Relaxed structures from a DFT study of these cases:
- methoxo(methyl)bis(methylcyclopentadienyl)hafnium adsorbed on a full inhibitor layer of trimethoxy(propyl)silane (bound by Si(nPr)(OMe)3 + H* → SiC5H13O2* + CH4O; 2.5 per nm²) on amorphous HfO2 with 6.7 OH per nm²
- the reaction [C5H13O2Si]* + Hf(MeCp)2Me(OMe) → Me* + [C5H13O2Si]Hf(MeCp)2(OMe)* (Hf(MeCp)2Me(OMe) = methoxo(methyl)bis(methylcyclopentadienyl)hafnium) at a full inhibitor layer of trimethoxy(propyl)silane (bound by Si(nPr)(OMe)3 + H* → SiC5H13O2* + CH4O; 2.5 per nm²) on amorphous HfO2 with 6.7 OH per nm²
- the reaction O-H* + Hf(MeCp)2Me(OMe) → O-Hf(MeCp)2Me* + MeOH (Hf(MeCp)2Me(OMe) = methoxo(methyl)bis(methylcyclopentadienyl)hafnium) at a full inhibitor layer of trimethoxy(propyl)silane (bound by Si(nPr)(OMe)3 + H* → SiC5H13O2* + CH4O; 2.5 per nm²) on amorphous HfO2 with 6.7 OH per nm²
- the reaction O-H* + Hf(MeCp)2Me(OMe) → O-Hf(MeCp)2(OMe)* + CH4 (Hf(MeCp)2Me(OMe) = methoxo(methyl)bis(methylcyclopentadienyl)hafnium) at a full inhibitor layer of trimethoxy(propyl)silane (bound by Si(nPr)(OMe)3 + H* → SiC5H13O2* + CH4O; 2.5 per nm²) on amorphous HfO2 with 6.7 OH per nm²
- methoxo(methyl)bis(methylcyclopentadienyl)hafnium adsorbed on a full inhibitor layer of trimethoxy(propyl)silane (bound by Si(nPr)(OMe)3 + H* → SiC5H13O2* + CH4O; 2.5 per nm²), less one molecule per cell, on amorphous HfO2 with 6.7 OH per nm²
- the reaction O-H* + Hf(MeCp)2Me(OMe) → O-Hf(MeCp)2Me* + MeOH (Hf(MeCp)2Me(OMe) = methoxo(methyl)bis(methylcyclopentadienyl)hafnium) at a full inhibitor layer of trimethoxy(propyl)silane (bound by Si(nPr)(OMe)3 + H* → SiC5H13O2* + CH4O; 2.5 per nm²), less one molecule per cell, on amorphous HfO2 with 6.7 OH per nm²
- the reaction O-H* + Hf(MeCp)2Me(OMe) → O-Hf(MeCp)2(OMe)* + CH4 (Hf(MeCp)2Me(OMe) = methoxo(methyl)bis(methylcyclopentadienyl)hafnium) at a full inhibitor layer of trimethoxy(propyl)silane (bound by Si(nPr)(OMe)3 + H* → SiC5H13O2* + CH4O; 2.5 per nm²), less one molecule per cell, on amorphous HfO2 with 6.7 OH per nm²
- the reaction O-[C5H13O2Si]* + Hf(MeCp)2Me(OMe) → O-Hf(MeCp)2(OMe)* + [C5H13O2Si]Me* (Hf(MeCp)2Me(OMe) = methoxo(methyl)bis(methylcyclopentadienyl)hafnium) at a full inhibitor layer of trimethoxy(propyl)silane (bound by Si(nPr)(OMe)3 + H* → SiC5H13O2* + CH4O; 2.5 per nm²), less one molecule per cell, on amorphous HfO2 with 6.7 OH per nm²

They can include metastable forms and reference structures, such as a clean host or a free molecule. Learned potentials proposed many of the starting structures, and made any amorphous part.

A slab (C15H50Hf28O69Si3), relaxed in r2SCAN+rVV10 with the first 49 atoms held:
165
Lattice="11.0452 0 0 -0.3012 10.8186 0 0 0 30" pbc="T T F"
H 3.936 6.808 6
O 4.147 7.473 6.655
H 0.503 1.544 7.021
H 2.618 3.776 7.005
O 1.034 0.885 7.479
O 1.971 3.436 7.627
H 6.892 8.544 7.691
O 1.544 9.102 7.87
O 9.528 8.735 8.066
Hf 3.057 7.979 8.209
H 4.377 10.627 8.22
O 2.018 6.307 8.3
O 4.565 9.685 8.312
O 6.901 8.257 8.61
Hf -0.088 9.996 8.559
O 10.165 4.413 8.75
Hf 2.333 1.742 8.914
O 4.261 1.958 8.916
Hf 1.026 4.792 8.981
H 6.879 6.044 8.958
O 9.872 0.572 9.287
O 6.962 5.309 9.578
O 7.571 2.533 9.751
Hf 8.725 8.243 9.782
O 1.72 0.124 9.932
Hf 5.617 9.168 10.042
O 1.548 3.061 10.13
Hf 8.717 4.309 10.109
O 3.958 7.954 10.117
Hf 5.618 2.347 10.356
O 9.403 6.454 10.389
O 10.53 9.066 10.431
O 5.564 0.263 10.567
Hf 8.797 1.012 10.78
O 7.66 9.826 10.836
O 0.983 5.385 10.872
O 5.046 4.194 10.951
O 6.887 7.56 10.973
O 9.74 2.813 11.216
Hf 6.206 5.764 11.69
O 1.466 8.172 11.661
Hf 0.733 10.249 11.7
Hf -0.152 6.857 11.828
Hf 0.517 3.438 11.92
O 7.726 4.499 11.956
O 4.279 2.079 12.061
O 6.846 1.814 12.203
Hf 3.387 7.977 12.179
O 5.192 9.052 12.168
O 9.953 0.163 12.27
O 0.979 1.472 12.337
O 4.174 6.113 12.335
Hf 5.159 0.308 12.65
O 10.293 5.031 12.588
O 2.808 10.179 12.553
Hf 4.011 4.003 12.745
Hf 7.389 8.695 12.742
O 9.408 8.102 12.765
O 2.088 3.823 13.18
O 6.79 6.86 13.471
O 6.685 10.453 13.492
Hf 7.47 3.125 13.634
O 5.744 4.219 13.619
O 0.458 9.909 13.726
O 0.381 6.869 13.892
Hf 10.795 1.072 13.992
O -0.066 3.157 14.237
O 3.013 8.113 14.227
O 8.864 1.735 14.256
O 4.409 0.263 14.541
Hf 10.202 5.152 14.571
Hf 10.164 8.594 14.725
Hf 2.269 10.099 14.718
O 8.272 4.679 14.807
O 7.984 8.784 14.829
H 5.788 4.905 14.856
O 3.193 5.136 15.002
Hf 7.921 0.135 15.133
O 1.576 1.224 15.086
O 6.572 1.862 15.149
Hf 1.867 3.344 15.198
Hf 1.931 6.798 15.347
O 3.863 2.815 15.448
Hf 7.365 6.756 15.416
O 9.649 10.532 15.41
O 9.439 6.849 15.584
O 0.744 5.07 15.809
O 5.858 5.367 15.778
O 0.959 8.564 15.858
Hf 4.983 1.295 16.215
O 6.048 8.022 16.372
H 6.085 9.605 16.666
O 3.045 10.448 16.66
O 6.262 10.605 16.658
Hf 4.226 4.68 16.766
H 5.269 7.601 16.755
H 0.103 2.095 16.867
H 9.972 3.432 17.102
O 3.111 6.567 17.05
O 2.367 3.689 17.375
O 5.262 2.964 17.517
C 10.491 2.599 17.588
H -0.13 10.462 17.643
H 9.268 7.721 17.707
H 3.266 7.203 17.764
H 9.743 1.862 17.893
O 7.721 6.384 17.894
H 0.548 6.918 18.012
H 5.995 3.157 18.127
H 7.703 8.448 18.165
Si 2.96 10.287 18.249
H 10.447 5.597 18.272
C 8.374 7.599 18.315
O 5.162 5.58 18.382
O 4.52 0.53 18.541
H 0.229 9.071 18.614
O 0.16 3.019 18.731
C 0.191 6.188 18.746
C 0.107 10.157 18.665
Si 1.581 3.851 18.794
O 3.359 8.773 18.768
H 1.611 1.094 18.937
Si 6.641 5.638 18.96
C 1.715 0.019 19.097
O 7.147 4.067 19.12
O 1.254 5.394 19.221
H 9.038 10.183 19.203
H 8.666 7.538 19.363
H 5.913 10.689 19.517
H 9.167 4.221 19.634
H 10.808 6.731 19.594
C 10.002 10.506 19.606
C 5.391 0.575 19.66
H 5.787 1.588 19.746
H 8.45 2.611 19.728
H 10.259 0.766 19.772
H 3.388 2.551 19.766
C 8.264 3.671 19.906
H 5.454 8.093 20.044
H 1.778 8.225 20.021
C 2.87 8.217 19.996
H 3.209 7.183 20.051
C 2.625 3.209 20.199
H 1.557 10.725 20.182
H 3.867 4.964 20.414
H 7.059 8.568 20.533
H 4.854 0.333 20.582
C 6.717 6.433 20.643
H 10.134 10.032 20.584
H 2.001 2.574 20.838
C 6.239 7.886 20.777
H 3.256 8.77 20.855
H 8.057 3.816 20.971
C 3.306 4.281 21.059
H 7.706 6.316 21.102
H 6.052 5.787 21.235
H 5.073 3.153 21.608
H 2.541 4.887 21.554
C 4.247 3.679 22.096
C 5.735 8.199 22.18
H 5.43 9.244 22.281
H 4.876 7.571 22.431
H 3.725 2.956 22.729
H 4.677 4.442 22.749
H 6.512 8.007 22.925

A slab (C24H58Hf29O68Si2), relaxed in r2SCAN+rVV10 with the first 49 atoms held:
181
Lattice="11.0452 0 0 -0.3012 10.8186 0 0 0 32.5" pbc="T T F"
H 3.936 6.808 6
O 4.147 7.473 6.655
H 0.503 1.544 7.021
H 2.618 3.776 7.005
O 1.034 0.885 7.479
O 1.971 3.436 7.627
H 6.892 8.544 7.691
O 1.544 9.102 7.869
O 9.528 8.735 8.066
Hf 3.057 7.979 8.209
H 4.377 10.627 8.22
O 2.018 6.307 8.3
O 4.565 9.685 8.312
O 6.901 8.257 8.61
Hf -0.088 9.996 8.559
O 10.165 4.413 8.75
Hf 2.333 1.742 8.914
O 4.261 1.958 8.916
Hf 1.026 4.792 8.981
H 6.879 6.044 8.958
O 9.872 0.572 9.287
O 6.962 5.309 9.578
O 7.571 2.533 9.751
Hf 8.725 8.243 9.782
O 1.72 0.124 9.932
Hf 5.617 9.168 10.042
O 1.548 3.061 10.13
Hf 8.717 4.309 10.109
O 3.958 7.954 10.117
Hf 5.618 2.347 10.356
O 9.403 6.454 10.389
O 10.53 9.066 10.431
O 5.564 0.263 10.567
Hf 8.797 1.012 10.78
O 7.66 9.826 10.836
O 0.983 5.385 10.872
O 5.046 4.194 10.951
O 6.887 7.56 10.973
O 9.74 2.813 11.216
Hf 6.206 5.764 11.69
O 1.466 8.172 11.661
Hf 0.733 10.249 11.7
Hf -0.152 6.857 11.828
Hf 0.517 3.438 11.92
O 7.726 4.499 11.956
O 4.279 2.079 12.061
O 6.846 1.814 12.203
Hf 3.387 7.977 12.179
O 5.192 9.052 12.168
O 9.962 0.165 12.265
O 0.986 1.476 12.344
O 4.176 6.117 12.33
Hf 5.16 0.308 12.646
O 10.291 5.03 12.586
O 2.811 10.175 12.557
Hf 4.01 4.003 12.74
Hf 7.382 8.689 12.749
O 9.411 8.105 12.764
O 2.085 3.846 13.169
O 6.788 6.865 13.482
O 6.677 10.455 13.498
Hf 7.469 3.131 13.63
O 5.749 4.228 13.595
O 0.461 9.914 13.724
O 0.394 6.86 13.892
Hf 10.794 1.071 13.995
O 8.858 1.73 14.245
O -0.069 3.153 14.242
O 3.015 8.113 14.241
O 4.404 0.279 14.538
Hf 10.203 5.144 14.567
Hf 10.157 8.605 14.717
Hf 2.272 10.095 14.719
O 8.281 4.666 14.822
H 5.758 4.958 14.811
O 7.971 8.787 14.827
O 3.182 5.182 14.992
Hf 7.922 0.137 15.135
O 1.573 1.223 15.101
O 6.577 1.879 15.166
Hf 1.872 3.322 15.182
O 3.879 2.841 15.4
Hf 1.909 6.803 15.358
O 9.645 10.532 15.404
Hf 7.39 6.756 15.451
O 9.451 6.86 15.556
O 5.822 5.407 15.732
O 0.726 5.06 15.829
O 0.96 8.585 15.848
Hf 4.977 1.307 16.203
O 6.246 7.988 16.623
Hf 4.203 4.714 16.743
O 3.081 10.438 16.661
O 6.265 10.631 16.668
H 6.151 9.636 16.778
O 2.954 6.488 17.174
H 5.618 7.532 17.198
O 2.338 3.671 17.293
H 7.981 3.335 17.359
O 5.148 2.985 17.525
H 9.859 5.331 17.549
H 1.655 4.296 17.569
O 7.872 5.949 17.675
H 0.17 9.801 17.651
H 3.221 7.203 17.773
H 9.622 6.989 18.12
H 10.202 1.01 18.204
C 9.233 5.971 18.167
H 5.673 3.118 18.329
O 5.253 5.628 18.3
Si 2.991 10.333 18.255
H 1.62 1.152 18.443
C 8.041 3.103 18.428
O 4.549 0.567 18.552
H 7.776 2.053 18.577
C 0.148 10.17 18.679
H 9.023 10.382 18.706
H 9.061 3.255 18.783
Si 6.746 5.482 18.846
O 3.37 8.822 18.795
C 10.221 0.161 18.894
C 1.712 0.181 18.955
O 7.13 3.903 19.192
H 9.272 5.612 19.196
H 6.406 0.071 19.281
H 1.642 5.617 19.303
H 7.795 8.243 19.281
H 0.141 9.28 19.321
H 0.672 3.102 19.358
C 5.49 0.559 19.621
H 3.056 2.743 19.633
H 6.089 8.347 19.599
H 10.158 0.555 19.915
H 5.696 1.587 19.923
H 1.797 0.419 20.022
C 0.397 3.906 20.024
C 0.907 5.23 19.996
C 7.04 8.04 20.048
H 3.035 7.285 20.113
C 3.149 8.37 20.13
H 4.16 5.074 20.291
C 7.008 6.536 20.355
H 5.092 0.025 20.487
C 3.367 3.029 20.628
H 2.246 8.813 20.56
H 4.006 8.614 20.764
H 7.937 6.247 20.855
C 3.954 4.265 20.976
C 0.269 5.956 21.028
C 10.482 3.837 21.061
H 6.206 6.317 21.071
H 7.386 9.945 21.054
H 9.917 2.959 21.34
H 0.445 6.992 21.277
C 7.335 8.879 21.285
C 10.402 5.099 21.696
H 8.295 8.591 21.723
C 3.272 2.251 21.808
H 2.844 1.261 21.893
Hf 1.708 4.182 22.124
H 6.57 8.734 22.053
C 4.227 4.24 22.366
H 8.588 4.944 22.826
H 2.661 6.816 22.824
C 3.817 2.992 22.888
H 4.668 5.041 22.94
C 9.559 5.44 22.884
H 9.386 6.515 22.947
C 2.1 6.038 23.355
O 0.9 3.152 23.542
H 10.016 2.431 23.678
H 1.166 6.492 23.702
H 10.034 5.128 23.819
H 0.254 1.308 24.174
C -0.05 2.362 24.172
H 2.682 5.781 24.247
C 3.925 2.538 24.306
H 4.873 2.021 24.48
H 3.116 1.853 24.559
H 3.876 3.382 24.996
H 10.868 2.678 25.214

A slab (C24H58Hf29O68Si2), relaxed in r2SCAN+rVV10 with the first 49 atoms held:
181
Lattice="11.0452 0 0 -0.3012 10.8186 0 0 0 32.5" pbc="T T F"
H 3.936 6.808 6
O 4.147 7.473 6.655
H 0.503 1.544 7.021
H 2.618 3.776 7.005
O 1.034 0.885 7.479
O 1.971 3.436 7.627
H 6.892 8.544 7.691
O 1.544 9.102 7.869
O 9.528 8.735 8.066
Hf 3.057 7.979 8.209
H 4.377 10.627 8.22
O 2.018 6.307 8.3
O 4.565 9.685 8.312
O 6.901 8.257 8.61
Hf -0.088 9.996 8.559
O 10.165 4.413 8.75
Hf 2.333 1.742 8.914
O 4.261 1.958 8.916
Hf 1.026 4.792 8.981
H 6.879 6.044 8.958
O 9.872 0.572 9.287
O 6.962 5.309 9.578
O 7.571 2.533 9.751
Hf 8.725 8.243 9.782
O 1.72 0.124 9.932
Hf 5.617 9.168 10.042
O 1.548 3.061 10.13
Hf 8.717 4.309 10.109
O 3.958 7.954 10.117
Hf 5.618 2.347 10.356
O 9.403 6.454 10.389
O 10.53 9.066 10.431
O 5.564 0.263 10.567
Hf 8.797 1.012 10.78
O 7.66 9.826 10.836
O 0.983 5.385 10.872
O 5.046 4.194 10.951
O 6.887 7.56 10.973
O 9.74 2.813 11.216
Hf 6.206 5.764 11.69
O 1.466 8.172 11.661
Hf 0.733 10.249 11.7
Hf -0.152 6.857 11.828
Hf 0.517 3.438 11.92
O 7.726 4.499 11.956
O 4.279 2.079 12.061
O 6.846 1.814 12.203
Hf 3.387 7.977 12.179
O 5.192 9.052 12.168
O 9.96 0.162 12.267
O 0.984 1.475 12.341
O 4.176 6.117 12.33
Hf 5.158 0.307 12.644
O 10.292 5.03 12.59
O 2.807 10.176 12.557
Hf 7.386 8.693 12.743
Hf 4.014 4.002 12.752
O 9.412 8.105 12.765
O 2.085 3.848 13.165
O 6.788 6.868 13.481
O 6.681 10.456 13.488
Hf 7.475 3.135 13.621
O 5.759 4.241 13.599
O 0.463 9.911 13.725
O 0.389 6.865 13.896
Hf 10.798 1.071 13.994
O 8.865 1.736 14.242
O -0.067 3.154 14.244
O 3.014 8.113 14.239
O 4.408 0.257 14.537
Hf 10.205 5.147 14.572
Hf 10.162 8.604 14.72
Hf 2.269 10.094 14.729
O 8.281 4.669 14.828
H 5.773 4.949 14.826
O 7.974 8.791 14.824
O 3.186 5.177 14.985
Hf 7.927 0.14 15.123
O 1.578 1.22 15.089
O 6.58 1.88 15.145
Hf 1.869 3.322 15.183
O 3.893 2.844 15.368
Hf 1.916 6.798 15.357
Hf 7.38 6.766 15.44
O 9.649 10.533 15.406
O 9.443 6.861 15.565
O 0.728 5.062 15.831
O 5.835 5.398 15.752
O 0.966 8.584 15.855
Hf 4.981 1.309 16.182
O 6.206 8.01 16.578
O 6.268 10.63 16.645
Hf 4.2 4.699 16.742
H 6.145 9.63 16.737
O 3.074 10.493 16.683
O 2.994 6.495 17.147
H 5.555 7.57 17.139
H 7.916 3.458 17.164
O 2.371 3.616 17.265
O 5.172 2.967 17.507
H 0.186 10.172 17.625
H 1.717 4.16 17.721
H 9.854 5.549 17.692
O 7.834 6.065 17.736
H 3.248 7.207 17.756
H 9.508 7.24 18.086
C 8.104 3.179 18.205
C 9.177 6.211 18.231
H 7.918 2.109 18.326
H 5.721 3.091 18.293
O 5.239 5.563 18.338
Si 3.081 10.318 18.274
H 9.151 3.376 18.452
O 4.645 0.546 18.573
O 3.527 8.793 18.721
C 0.266 10.165 18.714
H 1.761 1.146 18.874
Si 6.737 5.453 18.869
H 10.286 1.021 19.037
H 0.333 9.105 18.993
H 9.151 10.283 18.956
C 1.85 0.081 19.133
O 7.24 3.885 19.11
H 6.137 10.574 19.228
H 9.21 5.966 19.295
C 10.056 10.785 19.316
H 0.567 6.238 19.399
C 5.658 0.441 19.564
H 6.228 8.253 19.604
H 6.09 1.43 19.73
H 3.134 5.525 19.748
H 7.956 8.132 19.76
C 0.912 5.328 19.87
H 3.891 2.455 19.971
C 2.267 4.949 20.034
C 3.364 8.299 20.053
H 1.979 0.053 20.224
H 4.062 7.476 20.199
H 2.347 7.928 20.202
C 7.018 7.903 20.277
H 10.075 4.243 20.413
C 0.108 4.27 20.375
H 10.059 10.733 20.41
H 5.242 0.09 20.513
C 6.897 6.385 20.472
C 2.315 3.688 20.655
H 3.568 9.069 20.803
C 3.554 2.902 20.91
C 0.973 3.276 20.877
H 5.989 6.16 21.048
H 7.728 6.02 21.085
H 9.911 7.101 21.239
H 0.673 2.351 21.348
H 4.359 3.535 21.291
H 7.134 9.744 21.436
H 0.633 9.071 21.45
H 3.381 2.096 21.626
C 6.966 8.675 21.59
H 5.994 8.553 22.075
C 10.303 6.83 22.209
Hf 1.291 5.355 22.324
H 7.728 8.313 22.285
C 0.777 8.901 22.518
O 3.028 6.214 22.568
H 9.229 4.934 22.705
H 1.842 8.978 22.737
C 0.209 7.585 22.934
C 9.939 5.698 22.983
H 0.275 9.715 23.05
H 4.865 6.751 23.304
H 2.584 3.136 23.501
C 3.8 6.86 23.536
H 3.577 7.935 23.578
C 1.714 3.72 23.814
H 0.894 3.016 23.986
C 10.675 5.747 24.185
C 0.45 6.898 24.15
H 3.63 6.443 24.536
H 1.957 4.169 24.784
H 1.146 7.205 24.918
H 10.635 5.022 24.981

A slab (C24H58Hf29O68Si2), relaxed in r2SCAN+rVV10 with the first 49 atoms held:
181
Lattice="11.0452 0 0 -0.3012 10.8186 0 0 0 32.5" pbc="T T F"
H 3.936 6.808 6
O 4.147 7.473 6.655
H 0.503 1.544 7.021
H 2.618 3.776 7.005
O 1.034 0.885 7.479
O 1.971 3.436 7.627
H 6.892 8.544 7.691
O 1.544 9.102 7.869
O 9.528 8.735 8.066
Hf 3.057 7.979 8.209
H 4.377 10.627 8.22
O 2.018 6.307 8.3
O 4.565 9.685 8.312
O 6.901 8.257 8.61
Hf -0.088 9.996 8.559
O 10.165 4.413 8.75
Hf 2.333 1.742 8.914
O 4.261 1.958 8.916
Hf 1.026 4.792 8.981
H 6.879 6.044 8.958
O 9.872 0.572 9.287
O 6.962 5.309 9.578
O 7.571 2.533 9.751
Hf 8.725 8.243 9.782
O 1.72 0.124 9.932
Hf 5.617 9.168 10.042
O 1.548 3.061 10.13
Hf 8.717 4.309 10.109
O 3.958 7.954 10.117
Hf 5.618 2.347 10.356
O 9.403 6.454 10.389
O 10.53 9.066 10.431
O 5.564 0.263 10.567
Hf 8.797 1.012 10.78
O 7.66 9.826 10.836
O 0.983 5.385 10.872
O 5.046 4.194 10.951
O 6.887 7.56 10.973
O 9.74 2.813 11.216
Hf 6.206 5.764 11.69
O 1.466 8.172 11.661
Hf 0.733 10.249 11.7
Hf -0.152 6.857 11.828
Hf 0.517 3.438 11.92
O 7.726 4.499 11.956
O 4.279 2.079 12.061
O 6.846 1.814 12.203
Hf 3.387 7.977 12.179
O 5.192 9.052 12.168
O 9.961 0.164 12.266
O 0.985 1.476 12.344
O 4.177 6.116 12.331
Hf 5.159 0.307 12.647
O 10.292 5.029 12.587
O 2.809 10.174 12.558
Hf 4.01 4.003 12.741
Hf 7.383 8.691 12.747
O 9.411 8.105 12.764
O 2.084 3.845 13.17
O 6.787 6.866 13.481
O 6.677 10.454 13.498
Hf 7.469 3.13 13.63
O 5.75 4.228 13.597
O 0.46 9.914 13.723
O 0.394 6.86 13.892
Hf 10.794 1.07 13.996
O 8.858 1.73 14.246
O -0.07 3.151 14.245
O 3.018 8.111 14.24
O 4.405 0.274 14.539
Hf 10.203 5.144 14.569
Hf 10.158 8.605 14.716
Hf 2.271 10.093 14.721
O 8.282 4.663 14.825
H 5.764 4.954 14.81
O 7.971 8.788 14.826
O 3.184 5.18 14.988
Hf 7.922 0.136 15.135
O 1.574 1.22 15.099
O 6.576 1.879 15.164
Hf 1.871 3.32 15.183
O 3.879 2.839 15.395
Hf 1.911 6.802 15.355
Hf 7.386 6.762 15.449
O 9.646 10.531 15.408
O 9.45 6.86 15.553
O 5.828 5.404 15.733
O 0.726 5.059 15.83
O 0.963 8.585 15.844
Hf 4.976 1.307 16.202
O 6.226 7.998 16.603
Hf 4.204 4.712 16.738
O 3.08 10.444 16.667
O 6.266 10.631 16.667
H 6.148 9.633 16.77
O 2.96 6.487 17.169
H 5.6 7.543 17.18
H 7.971 3.394 17.25
O 2.34 3.668 17.293
O 5.147 2.984 17.521
H 1.652 4.284 17.574
H 9.871 5.419 17.607
H 0.146 9.927 17.604
O 7.871 6.007 17.694
H 3.232 7.209 17.759
H 9.598 7.096 18.102
C 9.229 6.075 18.193
H 5.703 3.126 18.302
C 8.067 3.136 18.31
O 5.258 5.628 18.294
Si 3.021 10.315 18.261
H 7.833 2.076 18.441
O 4.562 0.568 18.555
H 1.607 1.097 18.597
H 9.094 3.31 18.641
C 0.203 10.061 18.686
H 10.146 0.885 18.777
Si 6.75 5.481 18.841
O 3.44 8.801 18.768
H 9.079 10.117 18.882
C 1.739 0.09 19.019
O 7.156 3.892 19.119
H 0.312 9.053 19.105
H 1.701 5.554 19.215
H 9.266 5.766 19.239
C 9.957 10.695 19.187
H 6.4 0.06 19.33
H 0.459 3.164 19.447
H 7.96 8.168 19.53
C 5.489 0.582 19.634
H 6.225 8.316 19.572
H 2.925 2.665 19.7
H 5.717 1.618 19.893
C 0.938 5.296 19.936
H 1.834 0.233 20.103
C 0.288 4.034 20.068
H 3.105 7.255 20.077
C 3.279 8.332 20.106
H 4.069 5.026 20.161
C 7.085 7.969 20.157
H 9.946 10.773 20.279
C 6.969 6.459 20.406
H 5.067 0.098 20.519
H 2.431 8.814 20.602
C 3.273 3.012 20.662
H 4.186 8.518 20.687
C 3.878 4.267 20.905
C 0.425 6.144 20.933
H 7.839 6.108 20.971
H 6.097 6.255 21.04
H 8.453 3.205 21.1
C 10.378 4.127 21.114
H 0.729 7.161 21.126
H 9.792 2.071 21.304
H 7.311 9.841 21.255
C 7.201 8.77 21.448
C 9.432 3.066 21.568
C 10.494 5.421 21.666
C 3.241 2.307 21.89
H 8.071 8.446 22.025
H 2.822 1.323 22.051
Hf 1.692 4.276 22.118
H 6.32 8.629 22.081
C 4.212 4.329 22.279
H 9.948 5.783 22.525
H 9.298 3.108 22.65
H 4.678 5.161 22.783
C 3.826 3.116 22.896
H 2.679 6.877 22.886
C 2.132 6.081 23.404
O 0.821 3.204 23.47
H 1.197 6.517 23.77
H 1.312 1.254 23.946
H 10.636 1.666 24.057
C 0.606 2.051 24.215
C 4.021 2.764 24.335
H 2.728 5.804 24.28
H 5.075 2.555 24.541
H 3.449 1.879 24.61
H 3.715 3.58 24.993
H 0.725 2.261 25.285

A slab (C10H38Hf28O67Si2), relaxed in r2SCAN+rVV10 with the first 49 atoms held:
145
Lattice="11.0452 0 0 -0.3012 10.8186 0 0 0 30" pbc="T T F"
H 3.936 6.808 6
O 4.147 7.473 6.655
H 0.503 1.544 7.021
H 2.618 3.776 7.005
O 1.034 0.885 7.479
O 1.971 3.436 7.627
H 6.892 8.544 7.691
O 1.544 9.102 7.87
O 9.528 8.735 8.066
Hf 3.057 7.979 8.209
H 4.377 10.627 8.22
O 2.018 6.307 8.3
O 4.565 9.685 8.312
O 6.901 8.257 8.61
Hf -0.088 9.996 8.559
O 10.165 4.413 8.75
Hf 2.333 1.742 8.914
O 4.261 1.958 8.916
Hf 1.026 4.792 8.981
H 6.879 6.044 8.958
O 9.872 0.572 9.287
O 6.962 5.309 9.578
O 7.571 2.533 9.751
Hf 8.725 8.243 9.782
O 1.72 0.124 9.932
Hf 5.617 9.168 10.042
O 1.548 3.061 10.13
Hf 8.717 4.309 10.109
O 3.958 7.954 10.117
Hf 5.618 2.347 10.356
O 9.403 6.454 10.389
O 10.53 9.066 10.431
O 5.564 0.263 10.567
Hf 8.797 1.012 10.78
O 7.66 9.826 10.836
O 0.983 5.385 10.872
O 5.046 4.194 10.951
O 6.887 7.56 10.973
O 9.74 2.813 11.216
Hf 6.206 5.764 11.69
O 1.466 8.172 11.661
Hf 0.733 10.249 11.7
Hf -0.152 6.857 11.828
Hf 0.517 3.438 11.92
O 7.726 4.499 11.956
O 4.279 2.079 12.061
O 6.846 1.814 12.203
Hf 3.387 7.977 12.179
O 5.192 9.052 12.168
O 9.96 0.163 12.266
O 0.983 1.475 12.342
O 4.175 6.116 12.329
Hf 5.16 0.308 12.647
O 10.291 5.029 12.587
O 2.81 10.176 12.557
Hf 4.01 4.006 12.742
Hf 7.384 8.69 12.746
O 9.412 8.103 12.766
O 2.084 3.839 13.169
O 6.786 6.866 13.483
O 6.68 10.454 13.493
Hf 7.467 3.13 13.63
O 5.748 4.229 13.601
O 0.462 9.911 13.724
O 0.392 6.859 13.893
Hf 10.795 1.07 13.994
O 8.861 1.733 14.244
O -0.07 3.154 14.247
O 3.02 8.112 14.238
O 4.409 0.268 14.539
Hf 10.203 5.144 14.568
Hf 10.161 8.601 14.719
Hf 2.271 10.097 14.72
O 8.28 4.669 14.826
H 5.756 4.964 14.822
O 7.972 8.785 14.826
O 3.185 5.167 14.986
Hf 7.924 0.137 15.13
O 1.575 1.221 15.093
O 6.578 1.872 15.157
Hf 1.872 3.323 15.187
O 3.879 2.832 15.414
Hf 1.919 6.797 15.351
Hf 7.389 6.757 15.445
O 9.648 10.53 15.403
O 9.45 6.858 15.568
O 5.819 5.417 15.741
O 0.725 5.061 15.832
O 0.965 8.579 15.846
Hf 4.98 1.302 16.204
O 6.263 7.989 16.636
O 3.068 10.467 16.667
O 6.278 10.631 16.67
Hf 4.206 4.699 16.752
H 6.168 9.634 16.781
O 2.978 6.489 17.15
H 5.621 7.54 17.2
O 2.349 3.669 17.291
O 5.191 2.978 17.513
H 8.149 3.389 17.473
H 1.683 4.288 17.614
H 9.87 5.409 17.626
H 0.203 9.998 17.558
O 7.865 5.955 17.73
H 3.241 7.205 17.749
H 9.569 7.078 18.123
C 9.219 6.051 18.217
H 5.72 3.109 18.312
O 5.24 5.592 18.333
Si 3.014 10.326 18.26
H 10.262 1.118 18.376
C 8.104 3.119 18.533
O 4.576 0.558 18.557
H 7.825 2.066 18.616
C 0.178 10.211 18.628
H 1.703 1.178 18.682
O 3.436 8.808 18.75
H 9.06 10.445 18.66
C 10.261 0.182 18.943
Si 6.729 5.472 18.885
C 1.759 0.139 19.035
H 9.09 3.248 18.986
H 0.143 9.234 19.126
O 7.132 3.897 19.235
H 6.112 10.749 19.239
H 9.271 5.744 19.265
H 7.754 8.251 19.431
C 5.538 0.475 19.598
H 6.03 8.307 19.66
H 5.829 1.485 19.897
H 10.188 0.433 20.005
H 3.46 7.206 20.015
C 3.14 8.249 20.03
H 1.848 0.203 20.127
C 6.964 8.011 20.151
H 2.069 8.297 20.243
C 6.947 6.501 20.42
H 4.827 10.779 20.471
H 3.687 8.768 20.823
H 7.855 6.211 20.96
H 6.116 6.254 21.092
H 7.227 9.898 21.213
C 7.171 8.827 21.421
H 8.1 8.539 21.919
H 6.356 8.662 22.132
